Relaxed structures from a DFT study of the reaction SiH4(g) + H* → SiH3* + H2(g) (exchange with a surface group; the molecule's Si atom gives one of its own H atoms to the leaving group, and takes the surface's) at a surface Ge atom on H-covered Ge(110)

They can include metastable forms and reference structures, such as a clean host or a free molecule. Learned potentials proposed many of the starting structures, and made any amorphous part.

A slab (Ge60H28Si), relaxed in r2SCAN+rVV10 with the first 24 atoms held:
89
Lattice="12.0007 0 0 0 11.3144 0 0 0 30" pbc="T T F"
H 0 0.889 6
H 4 0.889 6
H 8.001 0.889 6
H 2 3.354 6
H 6 3.354 6
H 10.001 3.354 6
H 0 6.546 6
H 4 6.546 6
H 8.001 6.546 6
H 2 9.011 6
H 6 9.011 6
H 10.001 9.011 6
Ge 0 0 7.257
Ge 4 0 7.257
Ge 8.001 0 7.257
Ge 2 4.243 7.257
Ge 6 4.243 7.257
Ge 10.001 4.243 7.257
Ge 0 5.657 7.257
Ge 4 5.657 7.257
Ge 8.001 5.657 7.257
Ge 2 9.9 7.257
Ge 6 9.9 7.257
Ge 10.001 9.9 7.257
Ge -0.001 1.416 9.237
Ge 4 1.416 9.237
Ge 8 1.415 9.236
Ge 2 2.827 9.237
Ge 6 2.827 9.236
Ge 10 2.827 9.236
Ge -0.001 7.073 9.235
Ge 4 7.073 9.235
Ge 8 7.073 9.237
Ge 2 8.485 9.235
Ge 5.999 8.485 9.237
Ge 10 8.485 9.237
Ge 0 0.002 11.23
Ge 3.998 0.002 11.23
Ge 8 0.001 11.228
Ge 1.999 4.241 11.23
Ge 6 4.24 11.228
Ge 9.999 4.241 11.228
Ge 4 5.656 11.225
Ge 8 5.657 11.228
Ge 11.999 5.656 11.225
Ge 1.999 9.9 11.226
Ge 5.999 9.9 11.229
Ge 10 9.901 11.229
Ge 0.001 1.415 13.226
Ge 3.997 1.415 13.226
Ge 8 1.412 13.223
Ge 1.999 2.834 13.23
Ge 5.999 2.826 13.222
Ge 10 2.827 13.223
Ge 3.999 7.07 13.216
Ge 7.999 7.072 13.221
Ge 11.999 7.071 13.216
Ge 1.999 8.483 13.215
Ge 5.999 8.485 13.221
Ge 9.999 8.485 13.221
Ge 1.999 4.269 15.205
Ge 5.999 4.259 15.192
Ge 9.999 4.259 15.193
Ge 4.003 5.648 15.191
Ge 7.999 5.642 15.193
Ge 11.995 5.648 15.191
Ge 1.999 9.908 15.189
Ge 5.999 9.912 15.195
Ge 10 9.912 15.195
Ge 0 11.295 15.195
Ge 3.998 11.294 15.195
Ge 7.999 11.295 15.195
H 7.999 0.878 16.447
H 5.996 3.364 16.447
H 10.001 3.364 16.447
H 7.998 6.538 16.447
H 4.02 6.559 16.433
H 11.978 6.558 16.433
H 1.998 9.003 16.436
H 5.998 9.014 16.448
H 10.001 9.014 16.448
H 0.004 0.874 16.45
H 3.994 0.874 16.45
H 1.998 3.371 16.456
H 2.006 5.868 18.316
H 0.786 7.911 18.762
H 3.208 7.922 18.757
Si 2.002 7.13 19.094
H 2.006 6.814 20.542

A slab (Ge60H26Si), relaxed in r2SCAN+rVV10 with the first 24 atoms held:
87
Lattice="12.0007 0 0 0 11.3144 0 0 0 30" pbc="T T F"
H 0 0.889 6
H 4 0.889 6
H 8.001 0.889 6
H 2 3.354 6
H 6 3.354 6
H 10.001 3.354 6
H 0 6.546 6
H 4 6.546 6
H 8.001 6.546 6
H 2 9.011 6
H 6 9.011 6
H 10.001 9.011 6
Ge 0 0 7.257
Ge 4 0 7.257
Ge 8.001 0 7.257
Ge 2 4.243 7.257
Ge 6 4.243 7.257
Ge 10.001 4.243 7.257
Ge 0 5.657 7.257
Ge 4 5.657 7.257
Ge 8.001 5.657 7.257
Ge 2 9.9 7.257
Ge 6 9.9 7.257
Ge 10.001 9.9 7.257
Ge 0.001 1.416 9.236
Ge 4 1.415 9.237
Ge 7.999 1.416 9.235
Ge 2.002 2.828 9.235
Ge 5.999 2.829 9.236
Ge 10.001 2.828 9.235
Ge 0.002 7.074 9.234
Ge 4 7.07 9.244
Ge 8 7.072 9.235
Ge 2.001 8.484 9.235
Ge 6 8.483 9.235
Ge 10 8.482 9.234
Ge 2.002 4.243 11.227
Ge 5.999 4.245 11.228
Ge 10.003 4.249 11.222
Ge 0.003 5.661 11.225
Ge 4 5.663 11.249
Ge 8 5.66 11.228
Ge 2 9.898 11.226
Ge 6 9.895 11.226
Ge 9.998 9.895 11.225
Ge 4.002 11.311 11.226
Ge 8 11.312 11.223
Ge 11.997 11.31 11.223
Ge 4.003 1.409 13.219
Ge 8.006 1.425 13.205
Ge 11.995 1.41 13.212
Ge 1.997 2.812 13.205
Ge 6 2.826 13.214
Ge 10.003 2.835 13.211
Ge -0.001 7.071 13.222
Ge 8 7.071 13.224
Ge 1.995 8.491 13.225
Ge 6.004 8.49 13.227
Ge 10.001 8.485 13.222
Ge 3.997 7.082 13.255
Ge 8.018 0.009 15.178
Ge 2.002 4.239 15.168
Ge 5.987 4.255 15.185
Ge 9.999 4.256 15.189
Ge 0.004 5.632 15.186
Ge 7.993 5.635 15.193
Ge 3.988 5.651 15.239
Ge 2.001 9.925 15.193
Ge 6.027 9.937 15.185
Ge 10.004 9.921 15.19
Ge 0 11.307 15.191
Ge 4.009 11.298 15.197
H 4.006 0.885 16.448
H 8.017 0.904 16.432
H 11.997 0.893 16.441
H 1.994 3.352 16.43
H 5.99 3.362 16.442
H 10.003 3.355 16.438
H 0.003 6.528 16.439
H 7.99 6.53 16.448
H 1.986 9.027 16.445
H 9.993 9.031 16.447
H 6.077 9.054 16.441
Si 3.817 6.611 17.416
H 4.527 7.9 17.593
H 2.382 6.801 17.749
H 4.392 5.608 18.352
